Relaxed crystal structures

SrCu2O2 (I41/amd), no spin, relaxed in r2SCAN:
{"group": "I4_1/amd", "origin": 2, "cell": {"a": 5.456, "c": 9.799}, "sites": [["Sr", "4a", 0, 0.75, 0.125], ["Cu", "8d", 0, 0, 0.5], ["O", "8e", 0, 0.25, 0.6251]]}
